Relaxed structures: LiMnZrS4

In LiMnZrS4, a fraction x of the Li atoms was replaced by Ag. Every composition used one cell of 14 atoms with 2 of these sites, and the atoms and the lattice relaxed.

LiMnZrS4 (Imma), spin-polarized, relaxed in PBEsol (VASP):
{"group": "Imma", "cell": {"a": 7.205, "b": 7.426, "c": 9.984}, "sites": [["Li", "4e", 0, 0.25, 0.3626], ["Mn", "4d", 0.25, 0.25, 0.75], ["S", "8h", 0, 0.0323, 0.748], ["S", "8i", 0.2432, 0.25, 0.9894], ["Zr", "4a", 0, 0, 0]]}

LiAgMn2Zr2S8 (Imm2), spin-polarized, not the ground state, relaxed in PBEsol (VASP):
{"group": "Imm2", "cell": {"a": 7.285, "b": 7.469, "c": 9.978}, "sites": [["Ag", "2a", 0, 0, 0.6454], ["Li", "2b", 0, 0.5, 0.3649], ["Mn", "4c", 0.2456, 0, 0.2493], ["S", "4c", 0.2395, 0.5, 0.9866], ["S", "4c", 0.2404, 0, 0.0089], ["S", "4d", 0, 0.2196, 0.2517], ["S", "4d", 0, 0.2916, 0.7478], ["Zr", "4d", 0, 0.2483, 0.0006]]}

AgMnZrS4 (Imma), spin-polarized, not the ground state, relaxed in PBEsol (VASP):
{"group": "Imma", "cell": {"a": 7.36, "b": 7.494, "c": 10.012}, "sites": [["Ag", "4e", 0, 0.25, 0.3596], ["Mn", "4d", 0.25, 0.25, 0.75], ["S", "8h", 0, 0.0382, 0.7488], ["S", "8i", 0.2371, 0.25, 0.9878], ["Zr", "4a", 0, 0, 0]]}
